Relaxed surfaces of AsS2K7 (Pnma)

Miller indices refer to the conventional cell with roughly a = 10.5 Å, b = 7.5 Å, c = 15.8 Å. A slab's termination, or an adsorbate's site, needn't be the most stable one. Unless it was free, the lattice is the bulk crystal's, which may come from another functional.

A (210) slab (12 As, 84 K and 24 S atoms), relaxed in r2SCAN+rVV10:
120
Lattice="15.7372 0 0 0 18.24 0 0 0 28.3485" pbc="T T F"
K 1.291 3.847 7.963
K 6.577 12.967 7.963
K 6.661 0.692 8.293
K 1.208 9.812 8.293
K 9.213 5.263 8.378
K 14.392 14.383 8.378
K 11.847 0.789 8.632
K 11.759 9.909 8.632
K 1.262 0.466 8.667
K 4.234 5.453 8.696
K 14.035 5.502 8.653
K 6.607 9.586 8.667
K 3.634 14.573 8.696
K 9.571 14.622 8.653
S 14.609 2.398 9.475
S 8.997 11.518 9.475
S 3.679 2.285 9.619
As 1.308 6.738 9.615
S 4.19 11.405 9.619
As 6.561 15.858 9.615
S 6.762 6.81 9.848
S 1.106 15.93 9.848
As 9.157 2.332 9.905
As 14.449 11.452 9.905
S 11.529 6.761 9.965
S 12.077 15.881 9.965
K 6.278 3.804 10.682
K 1.591 12.924 10.682
K 14.186 8.252 10.783
K 4.026 8.363 10.761
K 9.42 17.372 10.783
K 3.843 17.483 10.761
K 12.007 3.732 10.874
K 9.208 8.621 10.87
K 11.599 12.852 10.874
K 14.398 17.741 10.87
K 1.27 3.747 11.149
K 6.599 12.867 11.149
K 8.984 5.407 11.817
K 14.622 14.527 11.817
K 6.795 0.757 12.077
K 1.073 9.877 12.077
K 14.429 2.286 12.86
K 9.177 11.406 12.86
K 1.278 6.63 13.027
K 6.287 6.973 12.981
K 6.591 15.75 13.027
K 1.582 16.093 12.981
K 3.792 2.376 13.068
K 4.076 11.496 13.068
K 9.51 2.265 13.221
K 11.963 6.887 13.151
K 14.096 11.385 13.221
K 11.643 16.007 13.151
S 3.671 8.418 14.044
S 14.604 8.423 14.041
S 4.197 17.538 14.044
S 9.001 17.543 14.041
As 6.613 3.811 14.084
As 1.255 12.931 14.084
S 1.133 3.76 14.307
S 12.066 3.766 14.305
As 9.124 8.372 14.264
S 6.736 12.88 14.307
S 11.54 12.886 14.305
As 14.482 17.492 14.264
K 1.641 0.799 15.127
K 6.227 9.919 15.127
K 3.775 5.296 15.197
K 4.094 14.416 15.197
K 11.661 0.688 15.281
K 14.459 5.554 15.322
K 11.945 9.808 15.281
K 9.146 14.674 15.322
K 9.45 5.211 15.367
K 14.156 14.331 15.367
K 6.56 0.777 15.489
K 1.308 9.897 15.489
K 14.664 2.306 16.272
K 8.942 11.426 16.272
K 6.753 6.777 16.532
K 1.116 15.897 16.532
K 14.467 8.436 17.2
K 9.139 17.556 17.2
K 6.53 3.563 17.479
K 3.73 8.451 17.474
K 1.339 12.683 17.479
K 4.139 17.571 17.474
K 11.711 3.82 17.587
K 1.551 3.932 17.566
K 11.895 12.94 17.587
K 6.318 13.052 17.566
K 9.459 8.38 17.666
K 14.146 17.5 17.666
As 1.288 0.731 18.444
S 4.209 5.422 18.383
As 6.58 9.851 18.444
S 3.66 14.542 18.383
S 8.975 5.373 18.5
S 14.631 14.493 18.5
S 11.547 0.779 18.729
As 14.429 5.445 18.733
S 12.058 9.899 18.729
As 9.176 14.565 18.733
S 6.74 0.666 18.874
S 1.128 9.786 18.874
K 3.978 2.274 19.717
K 9.131 2.597 19.682
K 1.702 6.681 19.696
K 11.503 6.73 19.653
K 3.89 11.394 19.717
K 14.475 11.717 19.682
K 6.166 15.801 19.696
K 12.103 15.85 19.653
K 6.524 6.92 19.97
K 1.345 16.04 19.97
K 14.529 2.371 20.055
K 9.076 11.491 20.055
K 14.446 8.336 20.386
K 9.16 17.456 20.386

A (210) slab (20 As, 140 K and 40 S atoms), relaxed in r2SCAN+rVV10 with the first 80 atoms held:
200
Lattice="15.7372 0 0 0 18.24 0 0 0 36.9634" pbc="T T F"
S 1.168 3.762 14.245
S 12.027 3.766 14.239
As 9.121 8.32 14.247
S 6.701 12.882 14.245
S 11.578 12.886 14.239
As 14.485 17.44 14.247
K 1.603 0.812 15.084
K 6.265 9.932 15.084
K 3.811 5.302 15.164
K 14.445 5.515 15.228
K 4.057 14.422 15.164
K 9.161 14.635 15.228
K 11.68 0.675 15.258
K 9.472 5.183 15.349
K 11.926 9.795 15.258
K 14.134 14.303 15.349
K 6.577 0.806 15.437
K 1.292 9.926 15.437
K 14.67 2.328 16.261
K 8.936 11.448 16.261
K 6.801 6.792 16.395
K 1.067 15.912 16.395
K 14.445 8.314 17.218
K 9.161 17.434 17.218
K 1.603 3.937 17.307
K 6.265 13.057 17.307
K 6.577 3.605 17.428
K 3.811 8.444 17.398
K 1.292 12.725 17.428
K 4.057 17.564 17.398
K 11.68 3.817 17.492
K 11.926 12.937 17.492
K 9.472 8.308 17.572
K 14.134 17.428 17.572
As 1.252 0.8 18.409
S 4.159 5.354 18.417
S 9.036 5.358 18.411
As 6.616 9.92 18.409
S 3.71 14.474 18.417
S 14.569 14.478 18.411
S 11.578 0.702 18.546
S 12.027 9.822 18.546
S 6.701 0.698 18.552
As 14.485 5.257 18.554
S 1.168 9.818 18.552
As 9.121 14.377 18.554
K 1.603 6.868 19.392
K 6.265 15.988 19.392
K 4.057 2.239 19.471
K 9.161 2.452 19.536
K 3.811 11.359 19.471
K 14.445 11.572 19.536
K 11.68 6.732 19.565
K 11.926 15.852 19.565
K 14.134 2.12 19.657
K 6.577 6.863 19.745
K 9.472 11.24 19.657
K 1.292 15.983 19.745
K 14.67 8.384 20.569
K 8.936 17.504 20.569
K 1.067 3.729 20.702
K 6.801 12.849 20.702
K 9.161 5.25 21.526
K 14.445 14.37 21.526
K 6.265 0.873 21.614
K 1.603 9.993 21.614
K 1.292 0.541 21.735
K 4.057 5.381 21.706
K 6.577 9.661 21.735
K 3.811 14.501 21.706
K 11.926 0.754 21.8
K 11.68 9.874 21.8
K 14.134 5.245 21.879
K 9.472 14.365 21.879
S 3.71 2.291 22.725
S 14.569 2.295 22.719
As 1.252 6.857 22.716
S 4.159 11.411 22.725
S 9.036 11.415 22.719
As 6.616 15.977 22.716
K 1.291 3.847 7.923
K 6.578 12.967 7.923
K 6.658 0.689 8.246
K 1.211 9.809 8.246
K 9.218 5.256 8.342
K 14.388 14.376 8.342
K 1.255 0.466 8.613
K 11.841 0.781 8.592
K 4.24 5.453 8.636
K 14.037 5.498 8.618
K 6.614 9.586 8.613
K 11.764 9.901 8.592
K 3.628 14.573 8.636
K 9.568 14.618 8.618
S 14.609 2.393 9.447
S 8.997 11.513 9.447
S 3.684 2.277 9.575
As 1.316 6.738 9.578
S 4.184 11.397 9.575
As 6.552 15.858 9.578
S 6.768 6.81 9.791
S 1.101 15.93 9.791
As 9.148 2.321 9.867
S 11.531 6.759 9.923
As 14.458 11.441 9.867
S 12.074 15.879 9.923
K 6.279 3.81 10.637
K 1.589 12.93 10.637
K 14.19 8.242 10.745
K 4.031 8.36 10.712
K 9.416 17.362 10.745
K 3.838 17.48 10.712
K 11.999 3.725 10.834
K 9.209 8.607 10.827
K 11.607 12.845 10.834
K 14.397 17.727 10.827
K 1.278 3.749 11.102
K 6.59 12.869 11.102
K 8.995 5.393 11.807
K 14.611 14.513 11.807
K 6.797 0.755 12.025
K 1.071 9.875 12.025
K 14.422 2.261 12.831
K 9.184 11.381 12.831
K 6.29 6.981 12.902
K 1.579 16.101 12.902
K 3.805 2.369 13.02
K 1.293 6.641 13
K 4.064 11.489 13.02
K 6.576 15.761 13
K 11.962 6.889 13.11
K 11.644 16.009 13.11
K 9.499 2.247 13.186
K 14.107 11.367 13.186
As 6.61 3.846 14.043
S 3.706 8.409 14.03
S 14.601 8.412 14.002
As 1.259 12.966 14.043
S 4.163 17.529 14.03
S 9.004 17.532 14.002
As 9.128 2.21 22.92
S 11.574 6.767 22.933
As 14.478 11.33 22.92
S 12.031 15.887 22.933
S 6.733 6.765 22.961
S 1.136 15.885 22.961
K 6.238 3.81 23.777
K 1.63 12.93 23.777
K 11.932 3.688 23.944
K 4.093 8.287 23.854
K 11.673 12.808 23.944
K 3.775 17.407 23.854
K 9.161 8.536 23.964
K 14.445 17.656 23.964
K 1.315 3.795 24.133
K 14.158 8.196 24.061
K 6.553 12.915 24.133
K 9.448 17.316 24.061
K 8.94 5.302 24.938
K 14.666 14.422 24.938
K 6.742 0.664 25.156
K 1.126 9.784 25.156
K 14.459 2.308 25.862
K 9.147 11.428 25.862
K 3.738 2.331 26.13
K 1.341 6.57 26.136
K 4.131 11.451 26.13
K 6.528 15.69 26.136
K 6.321 6.934 26.219
K 1.548 16.054 26.219
K 9.458 2.247 26.326
K 11.9 6.816 26.252
K 14.148 11.367 26.326
K 11.706 15.936 26.252
S 3.663 8.418 27.041
S 4.206 17.538 27.041
As 6.589 3.735 27.096
As 1.279 12.855 27.096
S 14.636 8.367 27.172
S 8.969 17.487 27.172
S 12.053 3.779 27.388
As 9.185 8.438 27.385
S 11.553 12.899 27.388
As 14.421 17.558 27.385
S 1.128 3.664 27.516
S 6.741 12.784 27.516
K 1.7 0.559 28.346
K 11.497 0.603 28.328
K 6.169 9.679 28.346
K 12.109 9.723 28.328
K 3.896 5.276 28.371
K 14.482 5.59 28.35
K 3.973 14.396 28.371
K 9.123 14.71 28.35
K 6.519 0.801 28.621
K 1.349 9.921 28.621
K 9.08 5.367 28.717
K 14.526 14.487 28.717
K 14.446 2.21 29.04
K 9.159 11.33 29.04
